Relaxed point defects in Ca3MoO6 (R-3)

Each is one defect in a periodic cell, named by the atoms that it adds and removes. Nearby atoms may have rearranged, and its site needn't be the most stable one. Unless it was free, the lattice is the bulk crystal's, which may come from another functional.

Sr in place of one Ca atom (Ca23Mo8O48Sr, charge +2), loosely relaxed in r2SCAN:
80
Lattice="0 0 -10.9386 -9.3468 5.3964 -3.6462 9.3468 5.3964 -3.6462" pbc="T T T"
O 0.635 9.3 -17.16
Ca -1.437 8.914 -15.986
O -4.067 6.601 -15.349
O 5.323 6.617 -15.281
O 3.067 8.303 -15.349
O 4.087 4.211 -13.778
O -0.909 9.565 -13.78
O 0.59 3.965 -13.458
O 7.845 5.47 -13.536
O -1.542 5.607 -13.485
O 0.961 6.618 -13.44
Ca -3.803 5.917 -13.166
Ca 2.448 8.353 -13.232
Ca 5.589 5.843 -13.11
Mo -4.647 2.691 -12.711
Mo 0.108 10.547 -12.569
Ca -1.466 3.575 -12.399
Ca -6.971 5.032 -12.336
Ca 2.341 5.052 -12.334
Ca -0.879 7.444 -12.295
O -3.103 7.908 -12.081
O -5.597 6.865 -12.032
O 3.783 6.885 -12.048
O 3.058 2.897 -11.74
O -3.689 3.976 -11.655
O 5.687 3.952 -11.684
O 0.7 9.194 -11.58
Mo 4.511 8.096 -10.762
O -0.997 4.314 -10.295
O 1.631 5.234 -10.158
O -7.796 5.145 -10.146
O -0.602 6.96 -10.117
O 1.129 1.105 -9.913
O -4.057 6.667 -9.789
O 5.112 6.683 -9.687
O 3.056 8.319 -9.699
Ca 2.44 3.02 -9.567
Ca 6.158 4.613 -9.556
Ca -3.197 4.587 -9.486
Ca 0.855 8.525 -9.387
Sr -0.785 2.25 -9.125
Mo 0.023 5.436 -9.121
Ca -6.083 6.273 -8.732
Ca -2.345 7.764 -8.677
Ca 3.179 6.18 -8.574
O -0.939 9.573 -8.514
O -5.202 4.067 -8.43
O 4.132 4.127 -8.446
O -2.989 2.333 -8.125
O 0.669 3.891 -8.145
O 7.827 5.702 -8.149
O -1.572 5.582 -8.049
O 0.982 6.667 -8.001
Mo 4.718 2.724 -7.296
Mo 0.059 10.705 -7.344
O -1.95 1.881 -7.154
O -5.675 6.827 -6.551
O 3.729 6.784 -6.458
O -3.064 7.867 -6.512
O 3.167 2.937 -6.16
O 5.66 3.943 -6.16
O -3.807 3.948 -6.128
Ca 0.908 3.336 -5.965
Ca -2.32 5.729 -5.886
Ca 7.038 5.764 -5.844
Ca 1.501 7.224 -5.837
Mo -4.667 8.083 -5.474
Ca -2.445 2.447 -4.982
Ca 3.852 4.876 -5.007
Ca -5.58 4.959 -4.987
O -7.842 5.173 -4.939
O -0.924 4.162 -4.798
O 1.566 5.169 -4.775
O -0.559 6.824 -4.783
O 0.884 1.353 -4.628
Mo 0.014 5.39 -3.656
O -5.262 4.178 -2.853
O -3.049 2.477 -2.821
Ca 1.436 1.865 -2.28
O -0.576 1.486 -1.029

Sr in place of one Ca atom (Ca23Mo8O48Sr, charge +4), loosely relaxed in r2SCAN:
80
Lattice="0 0 -10.9386 -9.3468 5.3964 -3.6462 9.3468 5.3964 -3.6462" pbc="T T T"
O 0.598 9.623 -16.994
Ca -1.552 8.933 -15.969
O 3.066 8.356 -15.363
O -1.013 9.588 -13.891
O 7.72 5.477 -13.566
O 0.987 6.577 -13.497
O -1.469 5.6 -13.391
Ca -3.7 5.808 -13.32
Ca 5.421 5.885 -13.231
Ca 2.342 8.407 -13.198
Mo -4.689 2.726 -12.752
Ca -0.807 7.657 -12.583
Ca 2.282 5.013 -12.417
Ca -1.417 3.545 -12.338
Ca -6.901 5.136 -12.221
O -5.393 6.878 -12.233
O -2.983 7.921 -12.117
O 3.638 6.825 -12.031
O 3.011 2.885 -11.834
O 0.587 9.234 -11.788
O -3.668 3.987 -11.717
O 5.563 3.972 -11.739
O -0.332 1.555 -11.589
Mo -4.462 8.048 -11.128
Mo 4.623 8.078 -10.958
O -0.682 7.025 -10.355
O -0.933 4.161 -10.103
O -7.784 5.183 -10.134
O 1.541 5.086 -10.046
O -4.188 6.69 -9.825
O 5.219 6.681 -9.798
O 3.109 8.32 -9.796
Ca 2.709 3.109 -9.719
Ca 0.925 8.69 -9.696
Ca -3.306 4.52 -9.55
Ca 6.157 4.647 -9.624
Mo -0.115 5.674 -9.357
Mo 9.314 5.393 -9.111
Sr -0.961 2.097 -8.686
Ca -6.19 6.17 -8.691
Ca 3.203 6.284 -8.684
Ca -2.498 7.757 -8.669
O -1.025 9.547 -8.627
O -3.264 2.453 -8.516
O -5.314 4.116 -8.454
O 4.21 4.159 -8.399
O 1.397 1.944 -8.324
O -1.538 5.632 -8.125
O 0.893 6.708 -8.137
O 7.697 5.547 -8.048
O 1.797 3.083 -7.491
Mo -0.169 10.588 -7.441
O -5.659 6.774 -6.564
O -3.059 7.901 -6.551
O 2.856 2.776 -6.469
O 3.656 6.851 -6.543
O -0.646 1.574 -6.346
O -3.74 3.925 -6.232
O 5.483 3.854 -6.111
Ca 6.809 5.72 -5.993
Ca -2.351 5.74 -5.942
Ca 1.438 7.329 -5.912
Mo -4.689 8.078 -5.561
Ca 0.756 3.087 -5.374
Ca -5.53 4.867 -5.072
Ca 3.705 4.938 -5.121
Ca -2.441 2.392 -5.013
O 1.466 5.228 -4.888
O -1.074 4.246 -4.777
O -0.609 6.888 -4.782
O -7.865 5.136 -4.707
O -4.061 6.611 -4.474
O 5.22 6.576 -4.456
O 0.979 1.133 -4.276
Mo -0.031 5.441 -3.693
O 4.011 4.147 -2.975
O -5.277 4.189 -2.895
O -3.03 2.489 -2.823
O 0.585 3.875 -2.697
Ca 1.479 1.802 -2.185

Sr in place of one Ca atom (Ca23Mo8O48Sr, charge +1, atomic moments summing to 0.9 μB), loosely relaxed in r2SCAN:
80
Lattice="0 0 -10.9386 -9.3468 5.3964 -3.6462 9.3468 5.3964 -3.6462" pbc="T T T"
O 0.642 9.297 -17.156
Ca -1.429 8.926 -15.975
O -4.068 6.601 -15.343
O 5.325 6.618 -15.284
O 3.071 8.297 -15.347
O 4.087 4.216 -13.784
O -0.917 9.54 -13.77
O 0.591 3.966 -13.452
O 7.825 5.463 -13.529
O -1.546 5.607 -13.487
O 0.963 6.621 -13.438
Ca -3.804 5.917 -13.162
Ca 2.443 8.361 -13.227
Ca 5.592 5.843 -13.108
Mo -4.648 2.691 -12.712
Mo 0.115 10.542 -12.552
Ca -1.465 3.572 -12.404
Ca -6.983 5.032 -12.327
Ca 2.341 5.053 -12.338
Ca -0.876 7.454 -12.299
O 3.781 6.88 -12.054
O -3.101 7.897 -12.081
O -5.596 6.859 -12.028
O 3.055 2.902 -11.743
O -3.688 3.978 -11.654
O 5.684 3.954 -11.683
O 0.712 9.181 -11.571
Mo 4.517 8.096 -10.766
O -1.004 4.314 -10.3
O 1.63 5.23 -10.164
O -7.781 5.138 -10.15
O -0.607 6.963 -10.116
O 1.147 1.111 -9.907
O -4.054 6.666 -9.779
O 5.116 6.674 -9.686
O 3.062 8.318 -9.688
Ca 2.443 3.013 -9.568
Ca -3.201 4.588 -9.482
Ca 6.17 4.611 -9.547
Ca 0.856 8.53 -9.375
Sr -0.78 2.233 -9.149
Mo 0.023 5.437 -9.123
Ca -6.098 6.273 -8.74
Ca -2.344 7.77 -8.675
Ca 3.179 6.179 -8.583
O 4.128 4.125 -8.451
O -0.949 9.574 -8.519
O -5.209 4.077 -8.435
O -2.991 2.346 -8.132
O 0.669 3.883 -8.147
O 7.808 5.709 -8.139
O -1.574 5.58 -8.048
O 0.986 6.666 -7.994
Mo 4.716 2.724 -7.292
Mo 0.057 10.708 -7.339
O -1.947 1.876 -7.17
O -5.672 6.829 -6.555
O 3.726 6.782 -6.462
O -3.059 7.865 -6.508
O 3.165 2.947 -6.154
O 5.662 3.948 -6.162
O -3.806 3.953 -6.119
Ca 0.905 3.326 -5.962
Ca -2.32 5.73 -5.882
Ca 7.05 5.767 -5.853
Ca 1.497 7.226 -5.834
Mo -4.667 8.085 -5.475
Ca -2.438 2.435 -4.99
Ca 3.854 4.877 -5.011
Ca -5.586 4.961 -4.989
O -7.835 5.182 -4.952
O -0.926 4.16 -4.805
O 1.566 5.167 -4.777
O -0.56 6.827 -4.789
O 0.889 1.374 -4.621
Mo 0.014 5.39 -3.657
O -5.266 4.18 -2.85
O -3.056 2.484 -2.829
Ca 1.428 1.86 -2.289
O -0.579 1.493 -1.038

Sr in place of one Ca atom (Ca23Mo8O48Sr, charge +3, atomic moments summing to 0.8 μB), loosely relaxed in r2SCAN:
80
Lattice="0 0 -10.9386 -9.3468 5.3964 -3.6462 9.3468 5.3964 -3.6462" pbc="T T T"
O 0.637 9.29 -17.155
Mo 4.683 8.083 -16.346
Ca -1.441 8.903 -15.973
O -4.061 6.599 -15.34
O 5.319 6.613 -15.275
O 3.065 8.296 -15.337
O -0.92 9.615 -13.791
O 0.59 3.967 -13.465
O 7.856 5.472 -13.496
O -1.545 5.605 -13.524
O 0.969 6.611 -13.442
Ca 5.584 5.776 -13.166
Ca -3.805 5.908 -13.162
Ca 2.452 8.34 -13.221
Mo 0.114 10.545 -12.555
Ca -1.474 3.583 -12.438
Ca -6.973 5.029 -12.314
Ca 2.346 5.042 -12.324
Ca -0.881 7.424 -12.294
O -3.104 7.886 -12.071
O -5.596 6.855 -12.019
O 3.862 6.889 -12.025
O -0.583 1.492 -11.931
O 3.052 2.89 -11.736
O -3.692 3.976 -11.661
O 5.678 3.955 -11.671
O 0.692 9.176 -11.581
Mo -4.636 8.111 -10.932
Mo 4.464 8.115 -10.701
O -1.009 4.386 -10.362
O -7.778 5.138 -10.114
O 1.635 5.232 -10.142
O -0.623 6.975 -10.1
O 1.159 1.083 -9.931
O -4.071 6.677 -9.766
O 5.17 6.695 -9.71
O 3.031 8.315 -9.663
Ca 2.451 3.009 -9.561
Ca -3.196 4.645 -9.545
Ca 6.142 4.559 -9.523
Sr -0.752 2.288 -9.361
Ca 0.82 8.516 -9.385
Mo 0.01 5.45 -9.124
Ca -6.081 6.282 -8.71
Ca -2.363 7.768 -8.662
Ca 3.182 6.154 -8.562
O -0.957 9.574 -8.498
O -5.163 4.048 -8.404
O 4.13 4.119 -8.44
O 0.611 3.848 -8.181
O 7.821 5.735 -8.161
O -2.877 2.385 -8.116
O -1.583 5.56 -8.052
O 0.983 6.653 -7.999
Mo 0.066 10.672 -7.34
O -1.902 2.025 -7.241
O -5.678 6.811 -6.531
O 3.73 6.784 -6.46
O -3.069 7.873 -6.503
O 3.162 2.935 -6.157
O 5.657 3.944 -6.167
O -3.811 3.937 -6.118
Ca 0.92 3.344 -5.988
Ca -2.318 5.738 -5.878
Ca 7.032 5.766 -5.839
Ca 1.503 7.218 -5.839
Mo -4.671 8.075 -5.46
Ca 3.848 4.869 -5.008
O -7.867 5.159 -4.96
Ca -2.461 2.464 -4.906
Ca -5.6 4.993 -4.944
O -0.921 4.145 -4.827
O 1.569 5.17 -4.784
O -0.548 6.819 -4.793
O 0.881 1.353 -4.621
Mo 0.028 5.385 -3.669
O -3.055 2.471 -2.807
O -5.274 4.167 -2.845
O 4.072 4.198 -2.842
Ca 1.425 1.867 -2.277

Sr in place of one Ca atom (Ca53Mo18O108Sr), relaxed in r2SCAN:
180
Lattice="4.6734 -8.0946 10.9386 -9.3468 0 10.9386 -4.6734 -8.0946 -10.9386" pbc="T T T"
O -5.658 -9.355 -6.522
O -3.085 -8.297 -6.522
O -5.296 -6.57 -6.424
Mo -4.67 -8.096 -5.433
O -4.053 -9.596 -4.4
O -6.28 -7.903 -4.388
O -3.663 -6.831 -4.384
O -1.536 -10.576 -2.515
O -8.391 -9.572 -2.512
O -4.089 -4.137 -2.514
Ca -3.804 -10.284 -2.228
Ca -7.006 -7.756 -2.219
Ca -3.203 -6.25 -2.222
Ca -1.457 -12.636 -1.419
Ca -7.018 -11.135 -1.409
Ca -10.218 -8.613 -1.415
Ca -0.863 -8.608 -1.403
Ca -6.131 -4.541 -1.405
Ca -2.341 -3.044 -1.415
O -12.49 -8.344 -1.198
O -0.929 -1.247 -1.197
O -0.584 -14.754 -1.122
O -5.625 -9.321 -1.125
O -3.135 -8.312 -1.125
O -5.253 -6.656 -1.131
O -3.685 -12.211 -0.767
O -8.743 -6.892 -0.763
O -1.594 -5.184 -0.766
Mo -4.673 -8.092 0.004
O -0.97 -11.989 0.732
O -7.748 -11.004 0.766
O -9.968 -9.3 0.766
O -0.606 -9.244 0.783
O -5.663 -3.987 0.772
O -3.075 -2.916 0.765
O -4.093 -9.525 1.147
O -6.214 -7.875 1.133
O -3.718 -6.868 1.137
Ca -3.228 -11.625 1.405
Ca -8.484 -7.582 1.411
Ca -2.325 -5.055 1.409
Mo -9.349 -10.795 1.821
Mo 0.022 -10.746 1.817
Mo -4.676 -2.704 1.822
Sr -0.871 -14.002 2.235
Ca -6.143 -9.933 2.237
Ca -11.686 -8.447 2.239
Ca -2.339 -8.43 2.243
Ca -5.542 -5.909 2.241
Ca -1.461 -1.858 2.242
O -3.224 -13.705 2.453
O -5.286 -12.042 2.525
O -10.304 -6.618 2.519
O -0.954 -6.611 2.522
O -7.811 -5.612 2.514
O -0.581 -3.959 2.513
O -8.732 -12.288 2.876
O 0.676 -12.211 2.894
O -10.951 -10.586 2.877
O -1.592 -10.581 2.876
O -8.367 -9.511 2.877
O 0.995 -9.45 2.863
O -4.056 -4.196 2.878
O -6.279 -2.491 2.876
O -3.691 -1.42 2.877
Mo -4.702 -13.491 3.645
Mo -9.345 -5.395 3.651
Mo 0 -5.392 3.655
O -5.66 -9.374 4.412
O -3.068 -8.307 4.415
O -5.288 -6.601 4.415
O -4.091 -14.926 4.773
O -6.226 -13.276 4.789
O -3.719 -12.274 4.765
O -8.76 -6.834 4.782
O 0.581 -6.828 4.789
O -10.878 -5.182 4.79
O -1.537 -5.176 4.788
O -8.39 -4.173 4.784
O 0.952 -4.166 4.787
Ca -2.325 -10.452 5.048
Ca -8.488 -12.978 5.055
Ca 0.881 -12.967 5.086
Ca -11.677 -10.446 5.052
Ca -7.887 -8.949 5.053
Ca 1.459 -8.943 5.052
Ca -3.805 -4.887 5.055
Ca -6.997 -2.356 5.052
Ca -3.214 -0.853 5.057
Mo -4.672 -8.097 5.468
Ca -6.138 -15.337 5.883
Ca -2.363 -13.833 5.911
Ca -5.541 -11.303 5.878
Ca -10.8 -7.242 5.889
Ca -1.461 -7.239 5.884
Ca -7.015 -5.74 5.882
Ca 2.327 -5.738 5.886
Ca -10.215 -3.205 5.878
Ca -0.868 -3.205 5.887
O -9.93 -9.356 6.149
O -10.306 -12.014 6.155
O -0.958 -12.011 6.166
O -7.811 -11.006 6.154
O 1.538 -10.998 6.166
O -0.584 -9.353 6.159
O -5.624 -3.923 6.155
O -3.135 -2.914 6.153
O -5.255 -1.26 6.159
O -4.056 -9.594 6.519
O -6.275 -7.884 6.521
O -3.688 -6.815 6.524
Mo -9.349 -10.791 7.287
Mo -0.003 -10.786 7.298
Mo -4.668 -2.701 7.29
O -9.963 -3.919 8.047
O -5.659 -14.77 8.059
O -3.067 -13.706 8.077
O -5.287 -11.998 8.056
O -10.326 -6.688 8.066
O -0.987 -6.675 8.058
O -7.738 -5.606 8.055
O 1.603 -5.611 8.062
O -0.615 -3.901 8.062
O -8.764 -12.232 8.418
O -1.538 -10.575 8.433
O -8.394 -9.567 8.418
O 0.949 -9.566 8.434
O -4.083 -4.14 8.422
O -6.201 -2.495 8.423
Ca -7.891 -14.349 8.701
Ca -3.808 -10.282 8.698
Ca -7 -7.751 8.694
Ca 2.349 -7.753 8.703
Ca -3.212 -6.251 8.698
Ca -8.467 -2.215 8.666
Mo -4.677 -13.49 9.118
Mo -9.342 -5.402 9.111
Mo 0 -5.397 9.114
Ca -7.021 -11.129 9.52
Ca -0.874 -8.604 9.529
Ca -6.126 -4.547 9.528
O -5.629 -9.316 9.795
O -3.139 -8.309 9.799
O -5.256 -6.657 9.795
O -6.282 -13.271 10.164
O -3.691 -12.208 10.172
O -8.719 -6.893 10.161
O 0.61 -6.893 10.168
O -1.603 -5.183 10.168
O -8.355 -4.12 10.164
Mo -4.677 -8.094 10.932
Mo -9.331 -0.047 10.901
O -7.729 -10.982 11.699
O -0.628 -9.307 11.705
O -5.659 -3.984 11.705
O -8.334 -15.013 12.004
O 3.123 -7.958 12.005
O -4.096 -9.535 12.066
O -6.208 -7.872 12.066
O -3.722 -6.872 12.065
O -8.758 -1.457 12.063
Ca -6.982 -13.141 12.338
Ca -3.216 -11.647 12.347
Ca -8.473 -7.552 12.342
Ca 0.84 -7.602 12.338
Ca -2.336 -5.056 12.342
Ca -7.885 -3.561 12.343
Ca -6.133 -9.929 13.176
Ca -2.361 -8.444 13.177
Ca -5.537 -5.909 13.178
O -5.254 -12.05 13.455
O -0.992 -6.628 13.467
O -7.805 -5.604 13.463
O -5.664 -9.374 15.352
O -3.073 -8.309 15.354
O -5.292 -6.6 15.353
Mo -4.675 -8.095 16.408
O -4.054 -9.595 17.449
O -6.277 -7.882 17.462
O -3.691 -6.814 17.463

Sr in place of one Ca atom (Ca23Mo8O48Sr, charge +4), loosely relaxed in HSE06:
80
Lattice="0 0 -10.9386 -9.3468 5.3964 -3.6462 9.3468 5.3964 -3.6462" pbc="T T T"
O 0.602 9.634 -17.011
Ca -1.543 8.932 -15.968
O 3.084 8.369 -15.363
O -1.015 9.599 -13.885
O 7.741 5.482 -13.566
O 0.978 6.57 -13.509
O -1.462 5.599 -13.401
Ca -3.701 5.796 -13.336
Ca 5.428 5.889 -13.239
Ca 2.342 8.403 -13.198
Mo -4.694 2.719 -12.75
Ca -0.808 7.658 -12.581
Ca 2.286 5.018 -12.418
Ca -1.416 3.546 -12.336
Ca -6.907 5.141 -12.209
O -5.383 6.88 -12.238
O -2.983 7.921 -12.099
O 3.648 6.835 -12.027
O 3.023 2.898 -11.835
O 5.573 3.956 -11.751
O 0.568 9.236 -11.787
O -3.667 3.96 -11.723
O -0.32 1.545 -11.588
Mo -4.459 8.046 -11.146
Mo 4.625 8.078 -10.963
O -0.672 7.016 -10.351
O -0.926 4.172 -10.08
O -7.805 5.17 -10.125
O 1.525 5.089 -10.038
O -4.193 6.697 -9.851
O 5.218 6.691 -9.809
O 3.114 8.321 -9.815
Ca 2.704 3.112 -9.718
Ca 0.93 8.696 -9.706
Ca -3.313 4.512 -9.559
Ca 6.155 4.656 -9.638
Mo -0.113 5.686 -9.354
Mo 9.311 5.387 -9.106
Sr -0.95 2.091 -8.669
Ca -6.189 6.165 -8.69
Ca 3.207 6.291 -8.684
Ca -2.52 7.769 -8.666
O -1.024 9.561 -8.614
O -3.263 2.454 -8.503
O -5.309 4.109 -8.449
O 4.218 4.143 -8.41
O 1.415 1.991 -8.274
O 7.709 5.546 -8.05
O -1.528 5.653 -8.131
O 0.892 6.688 -8.133
O 1.805 3.097 -7.472
Mo -0.167 10.595 -7.443
O -5.654 6.796 -6.563
O 2.825 2.782 -6.49
O 3.651 6.863 -6.541
O -3.07 7.887 -6.545
O -0.642 1.559 -6.329
O -3.747 3.916 -6.244
O 5.464 3.844 -6.128
Ca 6.783 5.708 -6.017
Ca -2.352 5.732 -5.947
Ca 1.444 7.319 -5.907
Mo -4.686 8.08 -5.563
Ca 0.752 3.081 -5.363
Ca -5.531 4.861 -5.073
Ca 3.698 4.932 -5.121
Ca -2.451 2.396 -5.004
O 1.456 5.223 -4.874
O -1.071 4.253 -4.769
O -0.607 6.875 -4.773
O -7.877 5.137 -4.708
O -4.078 6.615 -4.482
O 5.206 6.58 -4.463
O 0.979 1.119 -4.281
Mo -0.032 5.439 -3.694
O 4.036 4.135 -2.974
O -5.26 4.171 -2.894
O -3.042 2.476 -2.816
O 0.58 3.886 -2.698
Ca 1.489 1.81 -2.186

Sr in place of one Ca atom (Ca23Mo8O48Sr, charge +3, atomic moments summing to 0.8 μB), loosely relaxed in HSE06:
80
Lattice="0 0 -10.9386 -9.3468 5.3964 -3.6462 9.3468 5.3964 -3.6462" pbc="T T T"
O 0.636 9.296 -17.163
Mo 4.683 8.083 -16.351
Ca -1.442 8.898 -15.972
O -4.088 6.608 -15.345
O 5.295 6.621 -15.286
O 3.079 8.304 -15.347
O -0.915 9.634 -13.803
O 0.586 3.972 -13.474
O 7.865 5.46 -13.5
O -1.535 5.601 -13.518
O 0.968 6.599 -13.451
Ca 5.58 5.765 -13.178
Ca -3.803 5.917 -13.17
Ca 2.474 8.328 -13.236
Mo 0.111 10.54 -12.571
Ca -1.476 3.582 -12.434
Ca -6.966 5.036 -12.306
Ca 2.339 5.042 -12.316
Ca -0.877 7.395 -12.27
O -3.106 7.887 -12.051
O -5.582 6.868 -12.013
O 3.872 6.894 -12.027
O -0.58 1.483 -11.917
O 3.073 2.91 -11.73
O 5.681 3.94 -11.686
O -3.695 3.953 -11.665
O 0.659 9.187 -11.584
Mo -4.632 8.117 -10.931
Mo 4.459 8.115 -10.71
O -1.002 4.386 -10.344
O -7.785 5.106 -10.111
O 1.616 5.224 -10.139
O -0.608 6.964 -10.09
O 1.153 1.07 -9.92
O -4.077 6.692 -9.767
O 5.164 6.704 -9.726
O 3.028 8.31 -9.702
Ca 2.457 3.007 -9.56
Ca -3.197 4.668 -9.562
Ca 6.141 4.553 -9.533
Sr -0.745 2.283 -9.356
Ca 0.823 8.517 -9.39
Mo 0.016 5.443 -9.115
Ca -6.083 6.295 -8.703
Ca -2.362 7.775 -8.656
Ca 3.188 6.152 -8.565
O -0.943 9.58 -8.482
O -5.148 4.041 -8.399
O 4.136 4.114 -8.435
O 0.601 3.867 -8.17
O 7.835 5.731 -8.18
O -2.873 2.387 -8.1
O -1.566 5.571 -8.055
O 0.987 6.643 -8.009
Mo 0.068 10.671 -7.327
O -1.921 2.067 -7.249
O -5.691 6.833 -6.522
O 3.727 6.807 -6.462
O -3.091 7.855 -6.499
O 3.171 2.942 -6.175
O 5.651 3.94 -6.173
O -3.823 3.924 -6.119
Ca 0.92 3.353 -5.979
Ca -2.317 5.732 -5.884
Ca 7.037 5.763 -5.836
Ca 1.5 7.219 -5.842
Mo -4.676 8.075 -5.462
Ca 3.841 4.871 -5.01
Ca -2.467 2.462 -4.901
Ca -5.602 4.988 -4.945
O -7.871 5.16 -4.936
O -0.919 4.157 -4.808
O 1.553 5.172 -4.778
O -0.548 6.81 -4.777
O 0.884 1.335 -4.649
Mo 0.024 5.385 -3.662
O -3.06 2.459 -2.801
O -5.252 4.163 -2.842
O 4.085 4.188 -2.844
Ca 1.418 1.871 -2.265

Sr in place of one Ca atom (Ca23Mo8O48Sr, charge +2), loosely relaxed in HSE06:
80
Lattice="0 0 -10.9386 -9.3468 5.3964 -3.6462 9.3468 5.3964 -3.6462" pbc="T T T"
O 0.633 9.312 -17.173
Ca -1.436 8.917 -15.991
O -4.084 6.614 -15.351
O 3.08 8.317 -15.358
O 5.304 6.628 -15.288
O 4.101 4.205 -13.773
O -0.905 9.571 -13.774
O 0.586 3.975 -13.465
O 7.854 5.472 -13.547
O -1.533 5.599 -13.492
O 0.955 6.608 -13.446
Ca -3.803 5.917 -13.17
Ca 2.462 8.339 -13.244
Ca 5.589 5.845 -13.116
Mo -4.646 2.691 -12.714
Mo 0.111 10.534 -12.576
Ca -1.465 3.571 -12.393
Ca -6.97 5.037 -12.34
Ca 2.34 5.051 -12.327
Ca -0.882 7.423 -12.282
O -3.11 7.904 -12.069
O -5.587 6.872 -12.023
O 3.79 6.894 -12.029
O 3.078 2.912 -11.739
O 5.692 3.94 -11.695
O -3.688 3.954 -11.659
O 0.687 9.198 -11.585
Mo 4.502 8.097 -10.749
O -0.994 4.319 -10.28
O 1.616 5.223 -10.151
O -7.805 5.132 -10.141
O -0.584 6.947 -10.11
O 1.116 1.099 -9.917
O -4.059 6.68 -9.797
O 5.102 6.695 -9.694
O 3.057 8.318 -9.712
Ca 2.444 3.014 -9.568
Ca 6.155 4.606 -9.567
Ca -3.2 4.598 -9.493
Ca 0.85 8.521 -9.384
Sr -0.788 2.256 -9.128
Mo 0.024 5.433 -9.119
Ca -6.069 6.284 -8.721
Ca -2.344 7.769 -8.677
Ca 3.18 6.167 -8.566
O -0.93 9.579 -8.503
O -5.196 4.055 -8.418
O 4.137 4.115 -8.438
O 7.85 5.705 -8.162
O -2.993 2.34 -8.131
O 0.656 3.897 -8.145
O -1.557 5.59 -8.055
O 0.986 6.651 -8.006
Mo 4.719 2.724 -7.295
Mo 0.055 10.709 -7.341
O -1.962 1.872 -7.17
O 3.723 6.802 -6.452
O -5.676 6.85 -6.542
O -3.082 7.857 -6.512
O 3.18 2.939 -6.167
O 5.652 3.936 -6.171
O -3.824 3.942 -6.136
Ca 0.919 3.354 -5.966
Ca -2.321 5.73 -5.889
Ca 7.038 5.762 -5.844
Ca 1.495 7.229 -5.838
Mo -4.666 8.088 -5.473
Ca -2.445 2.452 -4.987
Ca 3.85 4.876 -5.001
Ca -5.587 4.969 -4.977
O -7.853 5.171 -4.926
O -0.914 4.174 -4.794
O 1.555 5.178 -4.763
O -0.557 6.817 -4.769
O 0.885 1.333 -4.646
Mo 0.015 5.389 -3.654
O -3.064 2.468 -2.821
O -5.246 4.172 -2.848
Ca 1.435 1.868 -2.274
O -0.573 1.475 -1.024

Sr in place of one Ca atom (Ca23Mo8O48Sr), relaxed in HSE06:
80
Lattice="0 0 -10.9386 -9.3468 5.3964 -3.6462 9.3468 5.3964 -3.6462" pbc="T T T"
O 0.587 9.35 -17.103
Mo 4.674 8.091 -16.403
Ca -1.454 8.933 -15.98
O -4.067 6.601 -15.362
O 5.268 6.606 -15.356
O 3.083 8.316 -15.363
Mo -0.007 5.402 -14.58
O -0.991 9.548 -13.81
O 0.575 3.966 -13.465
O 7.808 5.534 -13.511
O -1.531 5.615 -13.457
O 0.936 6.618 -13.46
Ca -3.807 5.916 -13.181
Ca 5.519 5.893 -13.187
Ca 2.34 8.438 -13.19
Ca -1.453 3.554 -12.346
Ca -7.012 5.052 -12.343
Ca 2.315 5.056 -12.348
Ca -0.874 7.584 -12.338
O -5.618 6.879 -12.052
O 3.693 6.873 -12.056
O -3.147 7.881 -12.057
O 3.088 2.923 -11.713
O -3.688 3.966 -11.715
O 5.662 3.959 -11.717
O 0.61 9.297 -11.726
Mo 4.653 8.092 -10.949
O -0.973 4.192 -10.189
O -7.778 5.193 -10.169
O 1.604 5.183 -10.169
O -0.597 6.912 -10.158
O 1.002 1.176 -9.864
O -4.091 6.672 -9.805
O 5.263 6.667 -9.831
O 3.15 8.302 -9.81
Ca 0.885 8.609 -9.562
Ca 2.375 3.04 -9.54
Ca 6.132 4.542 -9.534
Ca -3.235 4.558 -9.543
Mo 0.02 5.425 -9.123
Sr -0.874 2.176 -8.691
Ca -6.129 6.256 -8.685
Ca 3.225 6.25 -8.694
Ca -2.336 7.758 -8.696
O -3.221 2.485 -8.479
O -0.919 9.562 -8.46
O -5.281 4.137 -8.409
O 4.102 4.128 -8.413
O 0.655 3.972 -8.054
O -1.579 5.613 -8.07
O 0.999 6.708 -8.091
O 7.753 5.596 -8.043
Mo 4.675 2.701 -7.285
Mo 0.017 10.752 -7.311
O -5.659 6.824 -6.506
O 3.69 6.827 -6.514
O -3.083 7.866 -6.516
O -0.613 1.523 -6.421
O 3.147 2.913 -6.164
O -3.718 3.904 -6.187
O 5.62 3.914 -6.161
Ca 0.879 3.227 -5.86
Ca -2.322 5.725 -5.898
Ca 7.028 5.732 -5.868
Ca 1.456 7.231 -5.9
Mo -4.67 8.087 -5.47
Mo 0 0.002 -5.44
Ca -5.537 4.873 -5.053
Ca -2.36 2.357 -5.025
Ca 3.802 4.879 -5.048
O -0.952 4.183 -4.762
O -7.817 5.156 -4.807
O 1.529 5.187 -4.76
O -0.58 6.817 -4.781
O 1.006 1.245 -4.391
O -3.079 2.47 -2.856
O -5.272 4.182 -2.869
O 4.067 4.177 -2.872
Ca 1.456 1.839 -2.219
O -0.58 1.429 -1.095
